Relaxed surfaces of CuCo3Ga4 (R3)

Miller indices refer to the conventional cell with roughly a = 6.6 Å, c = 8.1 Å. A slab's termination, or an adsorbate's site, needn't be the most stable one. Unless it was free, the lattice is the bulk crystal's, which may come from another functional.

A (10-11) slab (6 Co, 2 Cu and 8 Ga atoms, net moment 2.6 μB), relaxed in RPBE with the first 8 atoms held:
16
Lattice="4.7277 0 0 0.0045 4.7277 0 0 0 22.3218" pbc="T T F"
Co 1.623 4.113 9.433
Ga 0.764 1.712 9.536
Ga 3.927 3.923 10.333
Co 3.025 1.62 10.524
Cu 0.662 0.662 11.798
Ga 1.717 3.127 11.901
Co 4.119 3.025 12.757
Ga 3.129 0.766 12.85
Cu 0.634 0.525 7.243
Ga 1.676 2.925 7.218
Ga 3.101 0.712 8.007
Co 4.046 3.013 8.051
Co 1.673 4.092 14.163
Ga 0.914 1.741 14.541
Co 3.256 2.074 14.866
Ga 4.003 4.38 15.114

A (10-11) slab (6 Co, 2 Cu and 8 Ga atoms, net moment 2.6 μB), relaxed in RPBE with the first 9 atoms held:
16
Lattice="4.7277 0 0 0.0045 4.7277 0 0 0 22.3218" pbc="T T F"
Cu 0.634 0.525 5.993
Ga 1.676 2.925 5.968
Ga 3.101 0.712 6.757
Co 4.046 3.013 6.801
Co 1.623 4.113 8.183
Ga 0.764 1.712 8.286
Ga 3.927 3.923 9.083
Co 3.025 1.62 9.274
Cu 0.662 0.662 10.548
Ga 1.69 3.074 10.666
Ga 3.085 0.664 11.466
Co 4.125 2.987 11.593
Co 1.658 4.058 12.905
Ga 0.876 1.684 13.299
Co 3.207 1.977 13.561
Ga 3.968 4.319 13.818

A (10-11) slab (6 Co, 2 Cu and 8 Ga atoms, net moment 2.6 μB), relaxed in RPBE with the first 9 atoms held:
16
Lattice="4.7277 0 0 0.0045 4.7277 0 0 0 22.3218" pbc="T T F"
Ga 4.003 4.38 5.958
Co 3.256 2.074 6.205
Ga 0.914 1.741 6.53
Co 1.673 4.092 6.909
Ga 3.129 0.766 8.222
Co 4.119 3.025 8.315
Ga 1.717 3.127 9.171
Cu 0.662 0.662 9.274
Co 3.025 1.62 10.548
Ga 3.92 3.955 10.746
Ga 0.724 1.73 11.484
Co 1.632 4.108 11.594
Co 4.015 3.011 12.999
Ga 3.063 0.717 13.062
Cu 0.603 0.519 13.781
Ga 1.641 2.918 13.817

A (10-11) slab with H added as an adsorbate (12 Co, 4 Cu, 16 Ga and 1 H atoms, net moment 4.7 μB), relaxed in RPBE with the first 18 atoms held:
33
Lattice="-4.7232 4.7277 0 -4.7322 -4.7277 0 0 0 22.3218" pbc="T T F"
Ga -3.056 -1.803 5.968
Cu -8.821 0.525 5.993
Cu -4.093 0.525 5.993
Ga -3.052 2.925 5.968
Co -5.414 -1.715 6.801
Ga -6.354 0.712 6.757
Ga -1.627 0.712 6.757
Co -5.41 3.013 6.801
Co -7.837 -0.614 8.183
Co -3.11 -0.614 8.183
Ga -3.968 -3.016 8.286
Ga -3.964 1.712 8.286
Ga -5.533 -0.805 9.083
Ga -0.806 -0.805 9.083
Co -6.431 1.62 9.274
Co -1.703 1.62 9.274
Cu -4.07 -4.066 10.548
Cu -4.066 0.662 10.548
Ga -7.767 -1.65 10.663
Ga -3.036 -1.643 10.671
Ga -6.361 0.681 11.474
Ga -1.653 0.664 11.456
Co -5.34 -1.728 11.573
Co -5.331 2.998 11.577
Co -7.791 -0.668 12.899
Co -3.056 -0.655 12.965
Ga -3.88 -3.064 13.175
Ga -3.873 1.69 13.303
Co -6.273 -2.758 13.54
Co -6.269 1.999 13.597
Ga -5.502 -0.409 13.81
Ga -0.694 -0.383 13.78
H -2.663 -1.641 14.234

A (10-11) slab with H added as an adsorbate (12 Co, 4 Cu, 16 Ga and 1 H atoms, net moment 3 μB), relaxed in RPBE with the first 18 atoms held:
33
Lattice="-4.7232 4.7277 0 -4.7322 -4.7277 0 0 0 22.3218" pbc="T T F"
Ga -5.457 -0.347 5.958
Ga -0.729 -0.347 5.958
Co -6.204 -2.653 6.205
Co -6.2 2.074 6.205
Ga -3.818 -2.987 6.53
Ga -3.814 1.741 6.53
Co -7.787 -0.636 6.909
Co -3.06 -0.636 6.909
Ga -6.326 0.766 8.222
Ga -1.599 0.766 8.222
Co -5.34 -1.703 8.315
Co -5.336 3.025 8.315
Ga -7.743 -1.6 9.171
Ga -3.015 -1.6 9.171
Cu -4.07 -4.066 9.274
Cu -4.066 0.662 9.274
Co -6.431 1.62 10.548
Co -1.703 1.62 10.548
Ga -5.528 -0.777 10.743
Ga -0.799 -0.786 10.758
Ga -4 -3.031 11.483
Ga -4.022 1.723 11.473
Co -3.103 -0.655 11.59
Co -7.809 -0.644 11.588
Co -5.408 -1.732 12.999
Ga -1.672 0.729 12.957
Ga -6.381 0.687 13.073
Co -5.406 3.02 13.106
Ga -3.079 -1.856 13.81
Cu -8.871 0.482 13.797
Cu -4.096 0.488 13.762
Ga -3.009 2.864 13.783
H -5.245 3.906 14.413

A (10-11) slab with H added as an adsorbate (12 Co, 4 Cu, 16 Ga and 1 H atoms, net moment 2.9 μB), relaxed in RPBE with the first 18 atoms held:
33
Lattice="-4.7232 4.7277 0 -4.7322 -4.7277 0 0 0 22.3218" pbc="T T F"
Ga -5.457 -0.347 5.958
Ga -0.729 -0.347 5.958
Co -6.204 -2.653 6.205
Co -6.2 2.074 6.205
Ga -3.818 -2.987 6.53
Ga -3.814 1.741 6.53
Co -7.787 -0.636 6.909
Co -3.06 -0.636 6.909
Ga -6.326 0.766 8.222
Ga -1.599 0.766 8.222
Co -5.34 -1.703 8.315
Co -5.336 3.025 8.315
Ga -7.743 -1.6 9.171
Ga -3.015 -1.6 9.171
Cu -4.07 -4.066 9.274
Cu -4.066 0.662 9.274
Co -6.431 1.62 10.548
Co -1.703 1.62 10.548
Ga -5.534 -0.78 10.74
Ga -0.81 -0.78 10.752
Ga -4.002 -3.01 11.469
Ga -4.009 1.722 11.478
Co -7.833 -0.644 11.582
Co -3.1 -0.636 11.592
Co -5.396 -1.726 13.017
Ga -6.362 0.668 13.032
Ga -1.646 0.732 12.989
Co -5.41 3.007 13.104
Ga -3.059 -1.829 13.806
Cu -8.827 0.514 13.767
Cu -4.087 0.511 13.769
Ga -3.027 2.904 13.806
H -5.845 3.291 14.547
